Relaxed structures from a DFT study of N at the (21-31) twin boundary in hcp Ru

They can include metastable forms and reference structures, such as a clean host or a free molecule. Learned potentials proposed many of the starting structures, and made any amorphous part.

A slab (NRu168, net moment 2.4 μB), relaxed in r2SCAN with the first 24 atoms held:
169
Lattice="8.6692 6.1701 0 -6.474 6.1701 0 0 0 36.56" pbc="T T F"
Ru -3.426 5.297 16.71
Ru 1.621 5.297 16.71
Ru 6.669 5.297 16.71
Ru -2.357 2.965 16.772
Ru 2.691 2.965 16.772
Ru 1.265 9.135 16.772
Ru 0.242 3.263 17.549
Ru -1.184 9.433 17.549
Ru 3.864 9.433 17.549
Ru -5.107 6.9 17.895
Ru -0.059 6.9 17.895
Ru 4.989 6.9 17.895
Ru -2.416 6.271 18.692
Ru 2.632 6.271 18.692
Ru 7.679 6.271 18.692
Ru -1.924 2.556 19.03
Ru 3.123 2.556 19.03
Ru 1.697 8.726 19.03
Ru -0.541 4.71 19.712
Ru 4.506 4.71 19.712
Ru 3.08 10.88 19.712
Ru 0.541 2.297 19.809
Ru -0.885 8.467 19.809
Ru 4.162 8.467 19.809
Ru -5.609 5.988 6.494
Ru -0.56 5.984 6.496
Ru 4.49 5.985 6.494
Ru 0.568 3.568 6.617
Ru -0.845 9.749 6.623
Ru 4.199 9.741 6.618
Ru -1.928 3.945 7.256
Ru 3.121 3.941 7.256
Ru 1.694 10.115 7.254
Ru -0.901 1.529 7.424
Ru -2.319 7.7 7.419
Ru 2.723 7.699 7.422
Ru 1.646 1.754 8.111
Ru 0.218 7.919 8.11
Ru 5.265 7.921 8.114
Ru -3.785 5.567 8.197
Ru 1.265 5.562 8.196
Ru 6.312 5.565 8.198
Ru -1.263 5.82 8.944
Ru 3.785 5.819 8.943
Ru 2.359 11.989 8.943
Ru -0.166 3.413 9.081
Ru -1.591 9.58 9.081
Ru 3.456 9.583 9.081
Ru -2.703 3.725 9.814
Ru 2.346 3.725 9.814
Ru 0.92 9.895 9.815
Ru -3.04 7.487 9.978
Ru 2.007 7.486 9.977
Ru 7.056 7.487 9.978
Ru 0.91 1.617 10.701
Ru -0.517 7.786 10.703
Ru 4.53 7.786 10.702
Ru -4.491 5.386 10.828
Ru 0.556 5.385 10.828
Ru 5.604 5.386 10.828
Ru -1.967 5.671 11.559
Ru 3.081 5.671 11.559
Ru 1.655 11.841 11.559
Ru -0.89 3.261 11.706
Ru 4.158 3.261 11.706
Ru 2.732 9.43 11.706
Ru -3.419 3.569 12.402
Ru 1.629 3.568 12.402
Ru 0.203 9.738 12.401
Ru -3.765 7.316 12.571
Ru 1.283 7.316 12.572
Ru 6.33 7.316 12.572
Ru 0.184 1.429 13.315
Ru -1.242 7.599 13.315
Ru 3.805 7.599 13.315
Ru -5.232 5.206 13.444
Ru -0.184 5.205 13.444
Ru 4.863 5.206 13.444
Ru -2.7 5.505 14.167
Ru 2.348 5.504 14.168
Ru 7.395 5.505 14.167
Ru -1.617 3.084 14.281
Ru 3.431 3.084 14.281
Ru 2.004 9.255 14.281
Ru 0.882 3.383 14.972
Ru -0.545 9.553 14.972
Ru 4.503 9.553 14.972
Ru -4.456 7.173 15.223
Ru 0.591 7.173 15.223
Ru 5.639 7.173 15.223
Ru -0.496 1.285 15.956
Ru -0.885 5.07 16.049
Ru 4.163 5.069 16.049
Ru -1.922 7.455 15.956
Ru 3.125 7.455 15.956
Ru 2.737 11.24 16.049
Ru -3.025 4.408 20.517
Ru 2.024 4.407 20.519
Ru 0.597 10.577 20.518
Ru -4.124 6.786 20.629
Ru 0.923 6.786 20.627
Ru 5.97 6.785 20.627
Ru -0.169 0.356 21.38
Ru -1.595 6.526 21.379
Ru 3.452 6.525 21.377
Ru -1.254 2.749 21.591
Ru 3.795 2.749 21.594
Ru 2.368 8.919 21.593
Ru 1.266 2.455 22.278
Ru -0.16 8.624 22.278
Ru 4.888 8.623 22.279
Ru -4.869 4.86 22.37
Ru 0.179 4.863 22.371
Ru 5.227 4.861 22.371
Ru -2.346 4.568 23.107
Ru 2.704 4.566 23.114
Ru 1.276 10.736 23.112
Ru -3.411 6.968 23.263
Ru 1.635 6.969 23.262
Ru 6.684 6.967 23.261
Ru 0.54 0.505 23.978
Ru -0.89 6.674 23.986
Ru 4.161 6.673 23.979
Ru -0.535 2.926 24.148
Ru -1.961 9.094 24.156
Ru 3.082 9.096 24.151
Ru 1.991 2.621 24.864
Ru 0.562 8.795 24.865
Ru 5.612 8.792 24.861
Ru -4.134 5.031 24.989
Ru 0.91 5.032 24.993
Ru 5.958 5.03 24.991
Ru -1.614 4.739 25.726
Ru 3.438 4.736 25.739
Ru 2.01 10.915 25.728
Ru 2.368 7.143 25.858
Ru 7.42 7.147 25.86
Ru -2.685 7.151 25.886
Ru -5.189 6.836 26.597
Ru -0.152 6.843 26.584
Ru 4.897 6.847 26.572
Ru 0.172 3.086 26.738
Ru 3.802 9.259 26.744
Ru -1.253 9.252 26.764
Ru -2.336 2.768 27.477
Ru 2.7 2.79 27.476
Ru 1.292 8.939 27.475
Ru -3.432 5.16 27.611
Ru 1.626 5.19 27.614
Ru 6.667 5.18 27.618
Ru -0.895 4.918 28.31
Ru -0.549 1.117 28.443
Ru 4.152 4.916 28.373
Ru 3.114 7.28 28.441
Ru 2.718 11.099 28.355
Ru -1.948 7.294 28.482
Ru 0.58 7.062 29.137
Ru 5.606 7.058 29.149
Ru -4.556 7.061 29.167
Ru 0.91 3.342 29.304
Ru -0.442 9.477 29.297
Ru 4.562 9.457 29.302
Ru 2.036 9.087 29.94
Ru -1.603 2.938 29.961
Ru 3.34 2.967 29.977
Ru -2.638 5.288 30.058
Ru 2.36 5.375 30.076
Ru 7.384 5.351 30.068
N -2.947 7.201 30.357

A slab (NRu168, net moment 1.1 μB), relaxed in r2SCAN with the first 24 atoms held:
169
Lattice="8.6692 6.1701 0 -6.474 6.1701 0 0 0 36.56" pbc="T T F"
Ru -3.426 5.297 16.71
Ru 1.621 5.297 16.71
Ru 6.669 5.297 16.71
Ru -2.357 2.965 16.772
Ru 2.691 2.965 16.772
Ru 1.265 9.135 16.772
Ru 0.242 3.263 17.549
Ru -1.184 9.433 17.549
Ru 3.864 9.433 17.549
Ru -5.107 6.9 17.895
Ru -0.059 6.9 17.895
Ru 4.989 6.9 17.895
Ru -2.416 6.271 18.692
Ru 2.632 6.271 18.692
Ru 7.679 6.271 18.692
Ru -1.924 2.556 19.03
Ru 3.123 2.556 19.03
Ru 1.697 8.726 19.03
Ru -0.541 4.71 19.712
Ru 4.506 4.71 19.712
Ru 3.08 10.88 19.712
Ru 0.541 2.297 19.809
Ru -0.885 8.467 19.809
Ru 4.162 8.467 19.809
Ru -5.61 5.987 6.494
Ru -0.56 5.984 6.496
Ru 4.49 5.985 6.494
Ru 0.568 3.568 6.617
Ru -0.845 9.749 6.622
Ru 4.199 9.741 6.618
Ru -1.929 3.945 7.256
Ru 3.121 3.941 7.257
Ru 1.694 10.115 7.254
Ru -0.9 1.529 7.425
Ru -2.318 7.7 7.419
Ru 2.724 7.699 7.422
Ru 1.646 1.754 8.11
Ru 0.218 7.919 8.11
Ru 5.265 7.921 8.114
Ru -3.786 5.567 8.197
Ru 1.265 5.562 8.196
Ru 6.312 5.565 8.198
Ru -1.263 5.819 8.943
Ru 3.785 5.818 8.942
Ru 2.359 11.989 8.943
Ru -0.166 3.412 9.081
Ru -1.591 9.58 9.081
Ru 3.456 9.583 9.081
Ru -2.702 3.725 9.814
Ru 2.347 3.725 9.814
Ru 0.921 9.894 9.815
Ru -3.04 7.487 9.978
Ru 2.007 7.485 9.977
Ru 7.056 7.486 9.979
Ru 0.91 1.617 10.701
Ru -0.517 7.786 10.703
Ru 4.53 7.786 10.702
Ru -4.491 5.386 10.828
Ru 0.556 5.385 10.828
Ru 5.604 5.386 10.828
Ru -1.967 5.671 11.559
Ru 3.081 5.671 11.559
Ru 1.655 11.841 11.559
Ru -0.89 3.261 11.706
Ru 4.158 3.26 11.706
Ru 2.732 9.43 11.706
Ru -3.419 3.569 12.402
Ru 1.629 3.568 12.401
Ru 0.203 9.738 12.401
Ru -3.765 7.316 12.571
Ru 1.283 7.316 12.572
Ru 6.33 7.316 12.572
Ru 0.184 1.429 13.315
Ru -1.242 7.599 13.315
Ru 3.805 7.599 13.315
Ru -5.232 5.206 13.444
Ru -0.184 5.205 13.444
Ru 4.863 5.205 13.444
Ru -2.7 5.505 14.167
Ru 2.348 5.504 14.168
Ru 7.395 5.505 14.168
Ru -1.617 3.084 14.281
Ru 3.431 3.084 14.281
Ru 2.005 9.254 14.281
Ru 0.882 3.383 14.972
Ru -0.545 9.553 14.972
Ru 4.503 9.553 14.972
Ru -4.456 7.173 15.223
Ru 0.592 7.173 15.223
Ru 5.639 7.173 15.223
Ru -0.496 1.285 15.956
Ru -0.884 5.07 16.049
Ru 4.163 5.07 16.049
Ru -1.922 7.455 15.956
Ru 3.125 7.455 15.956
Ru 2.737 11.239 16.049
Ru -3.024 4.407 20.518
Ru 2.024 4.406 20.518
Ru 0.596 10.577 20.517
Ru -4.124 6.786 20.628
Ru 0.923 6.785 20.628
Ru 5.971 6.785 20.627
Ru -0.169 0.355 21.378
Ru -1.595 6.525 21.378
Ru 3.452 6.526 21.376
Ru -1.253 2.748 21.596
Ru 3.794 2.749 21.594
Ru 2.366 8.919 21.592
Ru 1.266 2.453 22.281
Ru -0.161 8.624 22.278
Ru 4.886 8.622 22.278
Ru -4.869 4.862 22.37
Ru 0.178 4.861 22.368
Ru 5.226 4.863 22.37
Ru -2.344 4.566 23.111
Ru 2.701 4.566 23.112
Ru 1.275 10.736 23.11
Ru -3.411 6.97 23.26
Ru 1.637 6.966 23.258
Ru 6.685 6.967 23.261
Ru 0.541 0.504 23.982
Ru -0.889 6.673 23.979
Ru 4.161 6.673 23.982
Ru 3.083 9.097 24.15
Ru -0.537 2.926 24.154
Ru -1.963 9.096 24.156
Ru 1.99 2.626 24.865
Ru 0.566 8.791 24.86
Ru 5.615 8.794 24.856
Ru -4.14 5.029 24.989
Ru 0.916 5.029 25.002
Ru 5.958 5.028 24.992
Ru -1.612 4.741 25.729
Ru 3.43 4.74 25.742
Ru 2.005 10.914 25.728
Ru -2.683 7.15 25.861
Ru 2.368 7.135 25.864
Ru 7.415 7.148 25.869
Ru -5.204 6.847 26.584
Ru 4.892 6.844 26.576
Ru -0.17 6.851 26.578
Ru 3.799 9.264 26.733
Ru 0.194 3.089 26.752
Ru -1.258 9.26 26.752
Ru -2.331 2.77 27.477
Ru 2.712 2.77 27.496
Ru 1.286 8.945 27.47
Ru -3.422 5.161 27.609
Ru 1.613 5.196 27.62
Ru 6.659 5.178 27.615
Ru -0.894 4.913 28.338
Ru 4.134 4.93 28.349
Ru 2.71 11.098 28.344
Ru -1.968 7.266 28.43
Ru 3.117 7.291 28.427
Ru -0.509 1.122 28.459
Ru -4.482 6.997 29.135
Ru 0.556 7.069 29.12
Ru 5.61 7.05 29.135
Ru -0.454 9.481 29.323
Ru 4.566 9.466 29.293
Ru 0.837 3.276 29.435
Ru 3.604 2.912 29.942
Ru 2.042 9.08 29.935
Ru -1.634 2.914 29.957
Ru -2.723 5.345 30.061
Ru 7.399 5.351 30.071
Ru 2.255 5.536 30.154
N 2.125 3.757 30.783
